Relaxed structures: Fd-3m YIr2(110) on P-6m2 TaN(10-10)

2 cells of YIr2(110) on 9 of TaN(10-10), with [1-12] along [1-210]; the film is strained by −0.4% and −4.5% in the plane and +2.5% along its normal. The learned potential PET-MAD placed the film on the substrate, for up to three pairs of terminations. DFT then relaxed up to 6 Å on each side of the interface, with the rest of the substrate held and the rest of the film rigid, and the same atoms of each slab alone.

The interface (40 Ir, 45 N, 45 Ta and 20 Y atoms), relaxed in r2SCAN+rVV10:
150
Lattice="0 8.7915 0 -8.6423 -2.9305 0 0 0 38.4" pbc="T T F"
Ta -5.761 0.002 6.874
Ta -2.88 0.002 6.874
Ta 0.001 0.002 6.874
Ta -5.761 2.932 6.874
Ta -2.88 2.932 6.874
Ta 0.001 2.932 6.874
Ta -5.761 5.863 6.874
Ta -2.88 5.863 6.874
Ta 0.001 5.863 6.874
N -7.203 -1.464 7.708
N -4.323 -1.464 7.708
N -7.203 1.467 7.708
N -4.323 1.467 7.708
N -1.442 1.467 7.708
N -7.203 4.397 7.708
N -4.323 4.397 7.708
N -1.442 4.397 7.708
N -1.442 7.328 7.708
Ta -8.64 -1.465 9.392
Ta -5.76 -1.465 9.392
Ta -8.64 1.466 9.392
Ta -5.76 1.466 9.392
Ta -2.879 1.465 9.392
Ta -8.64 4.396 9.392
Ta -5.76 4.396 9.392
Ta -2.879 4.396 9.392
Ta -2.879 7.326 9.392
N -7.205 -0.001 10.243
N -4.324 -0.001 10.243
N -1.443 -0.001 10.243
N -7.205 2.929 10.243
N -4.324 2.929 10.243
N -1.443 2.929 10.243
N -7.205 5.86 10.243
N -4.324 5.86 10.243
N -1.443 5.86 10.243
Ta -5.761 0 11.926
Ta -2.881 0 11.926
Ta 0 0 11.926
Ta -5.761 2.931 11.926
Ta -2.881 2.93 11.926
Ta 0 2.93 11.926
Ta -5.761 5.861 11.926
Ta -2.881 5.861 11.926
Ta 0 5.861 11.926
N -7.202 -1.465 12.771
N -4.321 -1.465 12.771
N -7.202 1.465 12.771
N -4.321 1.465 12.771
N -1.44 1.465 12.771
N -7.202 4.396 12.771
N -4.321 4.396 12.771
N -1.44 4.396 12.771
N -1.44 7.326 12.771
Ta -8.641 -1.471 14.465
Ta -5.758 -1.47 14.468
Ta -5.763 1.471 14.465
Ta -2.881 1.465 14.461
Ta -5.76 4.395 14.477
Ta -2.882 4.395 14.468
Ta -0.003 4.4 14.468
Ta -2.88 7.326 14.468
Ta -0.001 7.327 14.477
N -7.202 0 15.3
N -4.32 0.005 15.303
N -1.439 -0.002 15.317
N -7.207 2.935 15.308
N -4.323 2.932 15.317
N -1.442 2.926 15.303
N -7.196 5.856 15.308
N -4.307 5.853 15.329
N -1.454 5.869 15.329
Ta -8.633 -2.926 17.046
Ta -5.746 0.005 16.996
Ta -2.871 0.027 17.015
Ta -8.641 2.924 17.039
Ta -5.771 2.925 17.046
Ta -2.89 2.903 17.015
Ta -0.015 2.925 16.996
Ta -5.763 5.867 17.04
Ta -2.881 5.861 17.044
N -7.19 -1.458 17.602
N -7.213 1.457 17.603
N -4.283 -1.432 17.673
N -4.354 1.444 17.74
N -1.407 1.486 17.739
N -7.202 4.395 17.734
N -1.478 4.362 17.673
N -4.319 4.388 17.835
N -1.442 7.333 17.835
Ir -2.639 4.086 19.429
Ir -3.12 7.635 19.43
Ir -7.19 -2.127 19.517
Ir -7.211 2.127 19.518
Y -4.503 1.352 20.133
Y -1.258 1.576 20.132
Y -5.466 4.518 20.144
Y -0.294 7.202 20.144
Ir -7.202 -0.002 20.916
Ir -5.052 -1.436 21.028
Ir -0.708 4.363 21.028
Ir -2.88 5.86 21.247
Ir -2.702 -0.523 21.962
Ir -3.058 3.45 21.962
Ir -7.347 -2.359 22.068
Ir -7.056 2.354 22.07
Y -5.548 0.086 23.407
Y -0.211 2.84 23.407
Ir -2.88 1.463 23.535
Y -4.58 5.801 23.486
Y -1.179 5.917 23.487
Ir -0.723 -0.021 23.552
Ir -5.037 2.948 23.552
Ir -7.2 4.394 23.598
Ir -7.199 -2.199 24.886
Ir -2.881 -0.735 24.887
Ir -7.202 2.196 24.887
Ir -2.878 3.662 24.886
Ir -5.041 -1.47 26.25
Y -4.497 1.455 26.25
Ir -0.72 4.391 26.25
Y -0.175 7.316 26.25
Ir -7.198 -0.001 26.252
Y -1.26 1.472 26.25
Y -5.581 4.403 26.25
Ir -2.877 5.86 26.252
Ir -7.197 -2.215 27.622
Ir -2.882 -0.721 27.622
Ir -7.203 2.209 27.622
Ir -2.876 3.646 27.622
Y -5.58 0.002 28.89
Ir -0.718 -0.003 28.935
Ir -5.039 2.927 28.935
Y -0.176 2.921 28.892
Y -4.497 5.852 28.892
Y -1.259 5.863 28.89
Ir -2.878 1.464 29.032
Ir -7.199 4.395 29.032
Ir -7.264 -2.19 30.39
Ir -2.812 -0.748 30.385
Ir -7.133 2.182 30.385
Ir -2.942 3.671 30.39
Ir -5.035 -1.474 31.45
Ir -0.714 4.387 31.45
Ir -7.191 -0.004 31.611
Y -4.561 1.335 31.594
Y -1.183 1.591 31.606
Y -5.504 4.522 31.606
Ir -2.87 5.857 31.611
Y -0.24 7.196 31.594

The strained slab of Fd-3m YIr2(110) alone (40 Ir and 20 Y atoms), relaxed in r2SCAN+rVV10:
60
Lattice="0 8.7915 0 -8.6423 -2.9305 0 0 0 25.6" pbc="T T F"
Ir -7.274 -2.356 6.811
Ir -2.806 -0.583 6.812
Ir -7.127 2.348 6.812
Ir -2.953 3.505 6.811
Ir -7.201 -0.004 7.828
Y -4.555 1.404 7.823
Y -1.205 1.518 7.823
Y -5.526 4.449 7.823
Ir -2.88 5.857 7.828
Y -0.234 7.265 7.823
Ir -5.04 -1.469 8.079
Ir -0.719 4.391 8.079
Ir -7.182 -2.156 9.418
Ir -2.9 -0.783 9.418
Ir -7.221 2.148 9.418
Ir -2.86 3.705 9.418
Ir -2.88 1.461 10.636
Ir -7.201 4.392 10.636
Y -5.574 0.017 10.67
Ir -0.72 -0.004 10.692
Ir -5.041 2.926 10.692
Y -0.185 2.906 10.67
Y -4.506 5.836 10.67
Y -1.253 5.878 10.67
Ir -7.2 -2.201 12.07
Ir -2.881 -0.737 12.071
Ir -7.202 2.194 12.071
Ir -2.879 3.659 12.07
Ir -5.041 -1.473 13.434
Ir -7.199 -0.003 13.437
Y -4.497 1.453 13.434
Y -1.26 1.47 13.434
Y -5.581 4.401 13.434
Ir -0.72 4.388 13.434
Ir -2.877 5.858 13.437
Y -0.175 7.314 13.434
Ir -7.198 -2.217 14.806
Ir -2.882 -0.723 14.806
Ir -7.203 2.207 14.806
Ir -2.877 3.644 14.806
Y -5.58 0 16.074
Ir -0.718 -0.005 16.12
Ir -5.039 2.925 16.12
Y -0.176 2.919 16.077
Y -4.497 5.849 16.077
Y -1.259 5.861 16.074
Ir -2.878 1.462 16.216
Ir -7.199 4.393 16.216
Ir -7.264 -2.192 17.574
Ir -2.812 -0.75 17.569
Ir -7.133 2.18 17.569
Ir -2.943 3.669 17.574
Ir -5.035 -1.476 18.634
Ir -0.714 4.385 18.634
Ir -7.192 -0.006 18.795
Y -4.561 1.333 18.778
Y -1.183 1.589 18.791
Y -5.504 4.519 18.791
Ir -2.87 5.855 18.795
Y -0.24 7.194 18.778

The interface (40 Ir, 45 N, 45 Ta and 20 Y atoms), relaxed in r2SCAN+rVV10:
150
Lattice="0 8.7915 0 -8.6423 -2.9305 0 0 0 38.4" pbc="T T F"
Ta -5.761 0.002 6.699
Ta -2.88 0.002 6.699
Ta 0.001 0.002 6.699
Ta -5.761 2.932 6.699
Ta -2.88 2.932 6.699
Ta 0.001 2.932 6.699
Ta -5.761 5.863 6.699
Ta -2.88 5.863 6.699
Ta 0.001 5.863 6.699
N -7.203 -1.464 7.533
N -4.323 -1.464 7.533
N -7.203 1.467 7.533
N -4.323 1.467 7.533
N -1.442 1.467 7.533
N -7.203 4.397 7.533
N -4.323 4.397 7.533
N -1.442 4.397 7.533
N -1.442 7.328 7.533
Ta -8.64 -1.465 9.217
Ta -5.76 -1.465 9.217
Ta -8.64 1.466 9.217
Ta -5.76 1.466 9.217
Ta -2.879 1.465 9.217
Ta -8.64 4.396 9.217
Ta -5.76 4.396 9.217
Ta -2.879 4.396 9.217
Ta -2.879 7.326 9.217
N -7.205 -0.001 10.068
N -4.324 -0.001 10.068
N -1.443 -0.001 10.068
N -7.205 2.929 10.068
N -4.324 2.929 10.068
N -1.443 2.929 10.068
N -7.205 5.86 10.068
N -4.324 5.86 10.068
N -1.443 5.86 10.068
Ta -5.761 0 11.75
Ta -2.881 0 11.75
Ta 0 0 11.75
Ta -5.761 2.931 11.75
Ta -2.881 2.93 11.75
Ta 0 2.93 11.75
Ta -5.761 5.861 11.75
Ta -2.881 5.861 11.75
Ta 0 5.861 11.75
N -7.202 -1.465 12.596
N -4.321 -1.465 12.596
N -7.202 1.465 12.596
N -4.321 1.465 12.596
N -1.44 1.465 12.596
N -7.202 4.396 12.596
N -4.321 4.396 12.596
N -1.44 4.396 12.596
N -1.44 7.326 12.596
Ta -5.766 -1.462 14.286
Ta -8.64 1.457 14.31
Ta -5.763 1.463 14.293
Ta -2.88 1.467 14.293
Ta -0.003 1.473 14.31
Ta -5.764 4.398 14.281
Ta -2.877 4.392 14.286
Ta -2.879 7.324 14.281
Ta 0 7.326 14.295
N -4.324 0.002 15.14
N -1.436 0.001 15.136
N -7.207 2.929 15.136
N -4.319 2.928 15.14
N -7.221 5.862 15.131
N -4.322 5.861 15.105
N -1.422 5.859 15.131
N -7.201 -0.003 15.153
N -1.442 2.932 15.153
Ta -5.755 -0.023 16.841
Ta -2.886 -0.005 16.812
Ta -5.757 2.934 16.812
Ta -2.888 2.952 16.842
Ta -5.754 5.866 16.817
Ta -2.889 5.856 16.816
Ta -0.009 0.008 16.854
Ta -8.635 2.921 16.854
Ta -0.001 2.93 16.963
N -7.171 -1.479 17.526
N -1.507 1.437 17.544
N -7.137 1.492 17.543
N -7.214 4.377 17.537
N -4.347 4.438 17.484
N -1.473 4.409 17.527
N -4.296 7.284 17.485
N -1.43 7.344 17.538
N -4.322 1.464 17.696
Ir -4.324 5.857 19.242
Ir -6.555 -1.473 19.556
Ir -2.099 4.394 19.556
Y -6.015 1.346 19.697
Y -2.638 1.579 19.695
Ir -0.005 2.927 19.835
Y -6.931 4.508 19.789
Y -1.723 7.208 19.789
Ir -4.454 -0.903 20.988
Ir -4.202 3.827 20.987
Ir -8.571 -2.16 21.057
Ir -0.084 5.083 21.056
Ir -2.179 -0.005 22.249
Ir -4.327 1.461 22.222
Ir -6.478 2.928 22.25
Y -7.002 0.002 22.443
Y -1.653 2.92 22.443
Y -5.925 5.839 22.448
Y -2.73 5.875 22.447
Ir -0.006 7.322 22.395
Ir -4.308 -0.678 23.711
Ir -0.032 0.743 23.699
Ir -8.624 2.179 23.698
Ir -4.348 3.6 23.712
Ir -6.489 -1.473 25.085
Y -5.944 1.452 25.084
Y -2.708 1.47 25.085
Ir -0.004 2.927 25.087
Y -7.029 4.4 25.085
Ir -2.168 4.388 25.085
Ir -4.325 5.857 25.087
Y -1.623 7.313 25.084
Ir -4.326 -0.737 26.444
Ir -0.008 0.728 26.445
Ir -4.329 3.658 26.445
Ir -0.005 5.124 26.444
Y -7.027 0.005 27.835
Ir -2.164 -0.007 27.834
Ir -6.485 2.924 27.834
Y -1.628 2.916 27.835
Y -5.95 5.847 27.835
Y -2.705 5.866 27.835
Ir -4.325 1.461 27.855
Ir -0.004 7.322 27.855
Ir -8.641 -2.19 29.132
Ir -4.333 -0.753 29.127
Ir -4.32 3.671 29.132
Ir -0.012 5.108 29.127
Ir -6.481 -1.473 30.469
Ir -2.16 4.388 30.469
Ir -0.004 2.926 30.599
Ir -4.325 5.856 30.599
Y -5.997 1.388 30.695
Y -2.653 1.528 30.693
Y -6.974 4.458 30.693
Y -1.676 7.249 30.695
Ir -4.241 -0.611 31.712
Ir -0.073 0.601 31.712
Ir -8.563 2.32 31.712
Ir -4.394 3.532 31.712

The strained slab of Fd-3m YIr2(110) alone (40 Ir and 20 Y atoms), relaxed in r2SCAN+rVV10:
60
Lattice="0 8.7915 0 -8.6423 -2.9305 0 0 0 25.6" pbc="T T F"
Ir -0.015 2.92 6.739
Ir -4.336 5.851 6.739
Y -6.047 1.322 6.847
Y -2.626 1.589 6.847
Y -6.947 4.519 6.847
Y -1.726 7.183 6.848
Ir -6.497 -1.476 6.937
Ir -2.176 4.385 6.937
Ir -4.31 -0.797 8.071
Ir -0.043 0.776 8.072
Ir -8.631 2.134 8.071
Ir -4.364 3.707 8.072
Ir -4.337 1.455 9.31
Ir -0.015 7.316 9.31
Y -7.038 -0.002 9.539
Ir -2.177 -0.01 9.491
Ir -6.498 2.92 9.491
Y -1.636 2.911 9.539
Y -5.957 5.842 9.539
Y -2.717 5.859 9.539
Ir -4.354 -0.746 10.772
Ir 0.001 0.725 10.773
Ir -4.321 3.656 10.773
Ir -0.033 5.115 10.772
Ir -6.498 -1.479 12.178
Y -5.954 1.446 12.177
Y -2.717 1.463 12.178
Ir -0.013 2.921 12.18
Y -7.038 4.394 12.178
Ir -2.177 4.382 12.178
Ir -4.334 5.851 12.18
Y -1.632 7.307 12.177
Ir -4.335 -0.743 13.537
Ir -0.017 0.722 13.538
Ir -4.338 3.652 13.538
Ir -0.014 5.118 13.537
Y -7.036 -0.001 14.928
Ir -2.174 -0.013 14.927
Ir -4.334 1.455 14.948
Ir -6.495 2.918 14.927
Y -1.638 2.91 14.929
Y -5.959 5.841 14.929
Y -2.715 5.86 14.928
Ir -0.013 7.316 14.948
Ir -4.342 -0.759 16.22
Ir -0.008 0.735 16.226
Ir -4.329 3.665 16.226
Ir -0.021 5.102 16.22
Ir -6.49 -1.479 17.562
Ir -2.169 4.382 17.562
Ir -0.013 2.92 17.692
Ir -4.334 5.85 17.692
Y -6.006 1.382 17.788
Y -2.662 1.522 17.787
Y -6.983 4.452 17.787
Y -1.685 7.243 17.788
Ir -4.251 -0.617 18.805
Ir -0.082 0.595 18.805
Ir -8.572 2.314 18.805
Ir -4.403 3.526 18.805

The interface (40 Ir, 45 N, 45 Ta and 20 Y atoms), relaxed in r2SCAN+rVV10:
150
Lattice="0 8.7915 0 -8.6423 -2.9305 0 0 0 40.32" pbc="T T F"
Ta -5.761 0.002 7.409
Ta -2.88 0.002 7.409
Ta 0.001 0.002 7.409
Ta -5.761 2.932 7.409
Ta -2.88 2.932 7.409
Ta 0.001 2.932 7.409
Ta -5.761 5.863 7.409
Ta -2.88 5.863 7.409
Ta 0.001 5.863 7.409
N -7.203 -1.464 8.244
N -4.323 -1.464 8.244
N -7.203 1.467 8.244
N -4.323 1.467 8.244
N -1.442 1.467 8.244
N -7.203 4.397 8.244
N -4.323 4.397 8.244
N -1.442 4.397 8.244
N -1.442 7.328 8.244
Ta -8.64 -1.465 9.927
Ta -5.76 -1.465 9.927
Ta -8.64 1.466 9.927
Ta -5.76 1.466 9.927
Ta -2.879 1.465 9.927
Ta -8.64 4.396 9.927
Ta -5.76 4.396 9.927
Ta -2.879 4.396 9.927
Ta -2.879 7.326 9.927
N -7.205 -0.001 10.778
N -4.324 -0.001 10.778
N -1.443 -0.001 10.778
N -7.205 2.929 10.778
N -4.324 2.929 10.778
N -1.443 2.929 10.778
N -7.205 5.86 10.778
N -4.324 5.86 10.778
N -1.443 5.86 10.778
Ta -5.761 0 12.461
Ta -2.881 0 12.461
Ta 0 0 12.461
Ta -5.761 2.931 12.461
Ta -2.881 2.93 12.461
Ta 0 2.93 12.461
Ta -5.761 5.861 12.461
Ta -2.881 5.861 12.461
Ta 0 5.861 12.461
N -7.202 -1.465 13.307
N -4.321 -1.465 13.307
N -7.202 1.465 13.307
N -4.321 1.465 13.307
N -1.44 1.465 13.307
N -7.202 4.396 13.307
N -4.321 4.396 13.307
N -1.44 4.396 13.307
N -1.44 7.326 13.307
Ta -5.759 -1.466 15.005
Ta -5.763 1.469 14.994
Ta -2.881 1.475 15.005
Ta -0.001 1.467 15.01
Ta -5.76 4.402 15.003
Ta -2.882 4.391 15.008
Ta -0.004 4.396 14.996
Ta -2.88 7.328 15.001
Ta -0.001 7.335 15.007
N -7.206 -0.013 15.832
N -4.318 0.007 15.836
N -7.205 2.947 15.819
N -1.449 5.868 15.844
N -1.433 0.003 15.862
N -4.317 2.931 15.856
N -1.449 2.922 15.85
N -7.201 5.869 15.867
N -4.316 5.854 15.856
Ta -5.756 -0.012 17.53
Ta -2.879 0.022 17.544
Ta -5.771 2.922 17.537
Ta 0.001 5.843 17.534
Ta -2.888 2.936 17.598
Ta -0.031 2.926 17.575
Ta -2.87 5.834 17.574
Ta -8.629 5.862 17.578
Ta -5.756 5.856 17.575
N -7.203 1.453 18.003
N -4.289 -1.451 18.168
N -1.45 4.392 18.174
N -7.198 -1.424 18.289
N -4.342 1.446 18.303
N -1.448 1.462 18.303
N -7.193 4.431 18.298
N -4.379 4.384 18.304
N -1.407 7.328 18.322
Ir -7.27 1.769 19.916
Ir -3.068 7.418 19.873
Ir -7.282 -0.913 20.315
Y -5.441 4.136 20.496
Y -1.373 1.102 20.638
Y -4.673 0.907 20.711
Y -0.27 6.78 20.706
Ir -0.74 3.797 21.172
Ir -2.81 5.25 21.238
Ir -5.122 6.795 21.258
Ir -3.044 2.935 22.155
Ir -7.361 6.086 22.272
Ir -7.21 1.435 22.441
Ir -2.855 7.519 22.419
Ir -7.261 3.776 23.458
Y -0.259 2.282 23.639
Y -5.589 -0.59 23.71
Ir -2.916 0.887 23.653
Ir -5.093 2.312 23.706
Y -4.573 5.184 23.655
Y -1.263 5.287 23.701
Ir -0.757 8.158 23.783
Ir -7.216 5.954 25.025
Ir -7.239 1.66 25.103
Ir -2.95 3.022 25.109
Ir -2.911 7.467 25.094
Ir -7.237 -0.606 26.418
Y -4.535 0.849 26.415
Y -1.299 0.867 26.416
Y -5.62 3.797 26.416
Ir -0.759 3.785 26.415
Ir -2.916 5.255 26.418
Ir -5.08 6.716 26.415
Y -0.214 6.71 26.415
Ir -7.234 1.601 27.744
Ir -2.913 7.462 27.744
Ir -2.923 3.045 27.779
Ir -7.244 5.976 27.779
Y -5.613 -0.594 29.114
Y -0.223 2.298 29.113
Y -4.544 5.228 29.113
Y -1.292 5.267 29.114
Ir -2.924 0.861 29.167
Ir -5.073 2.324 29.155
Ir -7.245 3.791 29.167
Ir -0.752 8.185 29.155
Ir -7.234 1.57 30.405
Ir -2.913 7.431 30.405
Ir -2.95 3.015 30.587
Ir -7.271 5.946 30.587
Ir -7.218 -0.611 31.727
Ir -0.75 3.805 31.697
Ir -2.897 5.25 31.727
Ir -5.071 6.736 31.697
Y -1.235 0.979 31.935
Y -5.556 3.909 31.935
Y -4.609 0.764 31.98
Y -0.288 6.625 31.98
Ir -7.127 1.735 32.991
Ir -2.806 7.596 32.991

The strained slab of Fd-3m YIr2(110) alone (40 Ir and 20 Y atoms), relaxed in r2SCAN+rVV10:
60
Lattice="0 8.7915 0 -8.6423 -2.9305 0 0 0 26.88" pbc="T T F"
Ir -7.118 1.822 6.864
Ir -2.797 7.683 6.864
Y -4.639 0.788 7.857
Y -0.318 6.649 7.857
Ir -7.246 -0.572 8.037
Y -1.266 0.999 8.001
Y -5.587 3.929 8.001
Ir -2.925 5.289 8.037
Ir -0.763 3.841 8.143
Ir -5.085 6.772 8.142
Ir -2.927 3.119 9.353
Ir -7.248 6.05 9.353
Ir -7.254 1.577 9.451
Ir -2.933 7.438 9.451
Ir -2.957 0.889 10.641
Ir -7.278 3.819 10.641
Y -5.618 -0.547 10.733
Y -0.233 2.339 10.743
Ir -5.093 2.354 10.706
Y -4.554 5.27 10.742
Y -1.296 5.314 10.733
Ir -0.772 8.215 10.705
Ir -7.257 1.621 12.083
Ir -2.923 3.093 12.063
Ir -7.244 6.023 12.063
Ir -2.936 7.482 12.083
Ir -7.247 -0.571 13.45
Y -4.546 0.885 13.447
Y -1.309 0.902 13.448
Y -5.63 3.833 13.448
Ir -0.769 3.82 13.447
Ir -2.926 5.29 13.45
Y -0.225 6.746 13.447
Ir -5.09 6.751 13.447
Ir -7.244 1.637 14.776
Ir -2.933 3.081 14.811
Ir -7.254 6.011 14.811
Ir -2.923 7.498 14.776
Y -5.623 -0.558 16.146
Y -0.233 2.333 16.145
Y -4.554 5.263 16.145
Y -1.302 5.303 16.146
Ir -2.934 0.896 16.199
Ir -5.083 2.359 16.187
Ir -7.256 3.827 16.199
Ir -0.762 8.22 16.187
Ir -7.245 1.605 17.437
Ir -2.923 7.466 17.437
Ir -2.96 3.051 17.619
Ir -7.281 5.981 17.619
Ir -0.76 3.84 18.729
Ir -5.081 6.771 18.729
Ir -7.229 -0.575 18.76
Ir -2.908 5.286 18.76
Y -4.619 0.799 19.013
Y -1.245 1.014 18.967
Y -5.566 3.945 18.967
Y -0.298 6.66 19.013
Ir -7.138 1.77 20.023
Ir -2.817 7.631 20.023
